Relaxed crystal structures

Co4RuAl (C2/m), relaxed in r2SCAN:
{"group": "C2/m", "cell": {"a": 9.125, "b": 2.911, "c": 5.692, "beta": 108.05}, "sites": [["Ru", "2a", 0, 0, 0], ["Co", "4i", 0.3277, 0, 0.1648], ["Co", "4i", 0.3261, 0, 0.6618], ["Al", "2c", 0, 0, 0.5]]}

Co4RuAl (C2/m), relaxed in r2SCAN:
{"group": "C2/m", "cell": {"a": 8.6, "b": 2.708, "c": 6.288, "beta": 111.38}, "sites": [["Ru", "2a", 0, 0, 0], ["Co", "4i", 0.3266, 0, 0.1715], ["Co", "4i", 0.3355, 0, 0.6577], ["Al", "2c", 0, 0, 0.5]]}

Co4RuGa (C2/m), relaxed in r2SCAN:
{"group": "C2/m", "cell": {"a": 9.144, "b": 2.939, "c": 5.655, "beta": 107.7}, "sites": [["Ru", "2a", 0, 0, 0], ["Co", "4i", 0.3257, 0, 0.1621], ["Co", "4i", 0.3269, 0, 0.6617], ["Ga", "2c", 0, 0, 0.5]]}

Co4OsAl (C2/m), relaxed in r2SCAN:
{"group": "C2/m", "cell": {"a": 9.124, "b": 2.892, "c": 5.733, "beta": 108.16}, "sites": [["Os", "2a", 0, 0, 0], ["Co", "4i", 0.3301, 0, 0.1664], ["Co", "4i", 0.327, 0, 0.6624], ["Al", "2c", 0, 0, 0.5]]}

Co5Ga (C2/m), relaxed in r2SCAN:
{"group": "C2/m", "cell": {"a": 7.98, "b": 3.554, "c": 5.038, "beta": 108.72}, "sites": [["Co", "2a", 0, 0, 0], ["Co", "4i", 0.3285, 0, 0.159], ["Co", "4i", 0.3346, 0, 0.6718], ["Ga", "2c", 0, 0, 0.5]]}
